Relaxed structures: R-3m MoB2(10-14) on P63mc MoN(10-11)

2 cells of MoB2(10-14) on 1 of MoN(10-11), with [1-210] along [1-210]; the film is strained by −3.5% and −4.8% in the plane and +1.9% along its normal. The learned potential PET-MAD placed the film on the substrate, for up to three pairs of terminations. DFT then relaxed up to 6 Å on each side of the interface, with the rest of the substrate held and the rest of the film rigid, and the same atoms of each slab alone.

The interface (40 B, 52 Mo and 32 N atoms), relaxed in r2SCAN+rVV10:
124
Lattice="5.7333 0 0 2.8667 7.512 0 0 0 40.32" pbc="T T F"
N 4.295 6.746 7.345
N 7.167 6.749 7.343
Mo 1.426 1.411 7.775
Mo 4.306 1.41 7.779
N 1.435 3.567 7.84
N 4.299 3.567 7.838
Mo 2.861 5.331 7.774
Mo 5.734 5.321 7.787
N 5.736 0.843 9.228
N 2.862 0.864 9.209
Mo 2.872 2.974 9.288
Mo 5.729 2.968 9.282
Mo 4.336 6.71 9.458
Mo 7.131 6.71 9.457
N 2.867 5.147 9.794
N 5.732 5.105 9.85
N 4.297 2.624 10.975
N 1.429 2.665 10.965
Mo 2.814 1.056 11.421
Mo 5.768 1.072 11.44
Mo 4.218 4.765 11.453
Mo 7.245 4.782 11.455
N 4.296 6.913 11.648
N 7.166 6.95 11.64
N 5.733 4.23 12.866
N 2.867 4.096 12.982
Mo 1.318 2.552 13.15
Mo 4.416 2.552 13.15
Mo 2.867 6.264 13.1
Mo 5.733 6.326 13.223
N 2.867 1.019 13.485
N 5.733 0.886 13.603
N 4.301 5.869 14.727
N 7.165 5.869 14.727
Mo 1.549 0.526 15.113
Mo 4.184 0.526 15.113
Mo 5.733 4.211 15.086
Mo 2.867 4.326 15.163
N 1.432 2.661 15.35
N 4.301 2.661 15.35
N 2.871 7.473 16.536
N 5.729 7.367 16.651
Mo 2.847 2.028 16.834
Mo 5.77 2.054 16.859
Mo 4.194 5.795 16.875
Mo 7.281 5.813 16.885
N 5.738 4.252 17.264
N 2.863 4.169 17.351
N 1.422 1.621 18.422
N 4.316 1.703 18.396
Mo 5.653 0.024 18.748
Mo 2.959 0.071 18.801
Mo 7.089 3.848 18.952
Mo 4.349 3.855 18.96
N 7.156 5.932 19.067
N 4.296 5.986 19.063
N 2.857 3.245 20.389
N 5.723 3.192 20.436
Mo 1.457 1.531 20.6
Mo 4.285 1.492 20.589
Mo 2.884 5.44 20.655
Mo 5.707 5.434 20.66
N 2.847 0.014 20.845
N 5.713 0.045 20.798
B 4.288 4.97 22.47
B 7.153 4.975 22.464
Mo 2.85 3.169 22.555
Mo 5.727 3.176 22.57
B 1.419 1.536 22.822
B 4.285 1.542 22.827
B 2.852 5.345 23.227
B 5.72 5.342 23.24
Mo 4.283 7.052 23.604
Mo 7.148 7.054 23.597
B 2.849 1.285 23.715
B 5.718 1.284 23.715
B 2.85 2.586 24.925
B 5.717 2.586 24.928
Mo 4.28 4.306 24.875
Mo 7.147 4.305 24.876
B 2.846 6.042 24.962
B 5.715 6.041 24.964
B 4.28 6.382 25.801
B 7.148 6.382 25.802
Mo 2.848 0.649 25.905
Mo 5.714 0.649 25.909
B 1.411 2.418 25.992
B 4.277 2.419 25.992
B 1.415 3.69 27.232
B 4.282 3.69 27.232
Mo 2.846 5.432 27.288
Mo 5.712 5.431 27.284
B 4.278 7.185 27.382
B 7.143 7.186 27.382
B 2.844 0.014 28.209
B 5.711 0.014 28.209
Mo 1.411 1.779 28.262
Mo 4.278 1.779 28.262
B 2.845 3.524 28.346
B 5.712 3.524 28.346
B 2.845 4.828 29.604
B 5.712 4.828 29.604
Mo 4.279 6.573 29.678
Mo 7.145 6.573 29.678
B 2.844 0.837 29.756
B 5.711 0.837 29.756
B 1.41 1.182 30.582
B 4.277 1.182 30.582
Mo 2.845 2.911 30.654
Mo 5.711 2.911 30.654
B 4.278 4.644 30.714
B 7.144 4.644 30.714
Mo 2.845 0.155 31.951
Mo 5.712 0.155 31.951
B 4.278 5.972 32.044
B 7.145 5.972 32.044
B 1.41 1.798 32.347
B 4.277 1.798 32.347
B 2.845 5.629 32.832
B 5.712 5.629 32.832
Mo 4.278 3.945 32.876
Mo 7.144 3.945 32.876
B 2.844 2.239 33.019
B 5.711 2.239 33.019

The slab of P63mc MoN(10-11) alone (32 Mo and 32 N atoms), relaxed in r2SCAN+rVV10:
64
Lattice="5.7333 0 0 2.8667 7.512 0 0 0 26.88" pbc="T T F"
N 4.295 6.746 6.645
N 7.167 6.749 6.643
Mo 1.426 1.411 7.075
Mo 4.306 1.41 7.079
N 1.435 3.567 7.14
N 4.299 3.567 7.138
Mo 2.861 5.331 7.074
Mo 5.734 5.321 7.087
N 5.736 0.843 8.528
N 2.862 0.864 8.509
Mo 2.872 2.974 8.588
Mo 5.729 2.968 8.582
Mo 4.336 6.71 8.758
Mo 7.131 6.71 8.757
N 2.867 5.147 9.095
N 5.732 5.105 9.15
N 4.297 2.624 10.275
N 1.429 2.665 10.265
Mo 2.814 1.056 10.721
Mo 5.768 1.072 10.74
Mo 4.218 4.765 10.753
Mo 7.245 4.782 10.755
N 4.296 6.913 10.948
N 7.166 6.95 10.941
N 5.733 4.23 12.166
N 2.867 4.096 12.283
Mo 1.318 2.552 12.45
Mo 4.416 2.552 12.45
Mo 2.867 6.264 12.4
Mo 5.733 6.326 12.523
N 2.867 1.019 12.785
N 5.733 0.886 12.903
N 4.301 5.869 14.027
N 7.165 5.869 14.027
Mo 1.549 0.526 14.413
Mo 4.184 0.526 14.413
Mo 5.733 4.211 14.386
Mo 2.867 4.326 14.463
N 1.432 2.661 14.65
N 4.301 2.661 14.65
N 2.862 7.462 15.902
N 5.734 7.37 15.989
Mo 2.875 2.036 16.122
Mo 5.729 2.048 16.147
Mo 4.204 5.785 16.149
Mo 7.262 5.781 16.152
N 2.869 4.169 16.62
N 5.736 4.251 16.574
N 1.431 1.679 17.726
N 4.306 1.686 17.732
Mo 5.73 0.126 18.155
Mo 2.87 0.15 18.169
Mo 4.319 3.86 18.25
Mo 7.126 3.861 18.249
N 4.284 5.984 18.354
N 7.171 5.983 18.352
N 2.862 3.283 19.711
N 5.726 3.263 19.717
Mo 1.436 1.514 19.798
Mo 4.271 1.519 19.801
Mo 2.862 5.396 19.802
Mo 5.73 5.415 19.792
N 5.721 0.109 20.239
N 2.855 0.083 20.255

The strained slab of R-3m MoB2(10-14) alone (40 B and 20 Mo atoms), relaxed in r2SCAN+rVV10:
60
Lattice="5.7333 0 0 2.8667 7.512 0 0 0 24" pbc="T T F"
B 4.321 4.925 6.76
B 7.188 4.925 6.76
B 1.452 1.524 6.873
B 4.318 1.524 6.874
Mo 2.892 3.218 6.896
Mo 5.759 3.218 6.896
B 2.886 5.421 7.349
B 5.753 5.421 7.349
B 2.886 1.239 7.749
B 5.752 1.239 7.749
Mo 4.317 7.031 7.825
Mo 7.183 7.031 7.825
B 2.884 2.559 9.06
B 5.751 2.559 9.06
Mo 4.316 4.318 9.146
Mo 7.183 4.318 9.146
B 2.884 6.032 9.191
B 5.75 6.032 9.191
B 4.317 6.406 10.01
B 7.184 6.406 10.01
Mo 2.881 0.649 10.127
Mo 5.747 0.649 10.127
B 1.443 2.402 10.171
B 4.31 2.402 10.171
B 1.449 3.681 11.429
B 4.316 3.681 11.429
Mo 2.881 5.428 11.509
Mo 5.747 5.428 11.509
B 4.311 7.175 11.596
B 7.178 7.175 11.596
B 0.011 0.015 12.415
B 2.878 0.015 12.415
Mo 1.445 1.78 12.468
Mo 4.312 1.78 12.468
B 2.879 3.525 12.551
B 5.746 3.525 12.551
B 2.879 4.829 13.81
B 5.746 4.829 13.81
Mo 4.312 6.574 13.883
Mo 7.179 6.574 13.883
B 2.878 0.838 13.962
B 5.745 0.838 13.962
B 1.444 1.182 14.788
B 4.311 1.182 14.788
Mo 2.879 2.912 14.859
Mo 5.745 2.912 14.859
B 4.312 4.645 14.92
B 7.178 4.645 14.92
Mo 2.879 0.156 16.156
Mo 5.745 0.156 16.156
B 4.312 5.973 16.25
B 7.179 5.973 16.25
B 1.444 1.799 16.553
B 4.311 1.799 16.553
B 2.879 5.63 17.038
B 5.746 5.63 17.038
Mo 4.312 3.946 17.082
Mo 7.178 3.946 17.082
B 2.878 2.24 17.225
B 5.745 2.24 17.225
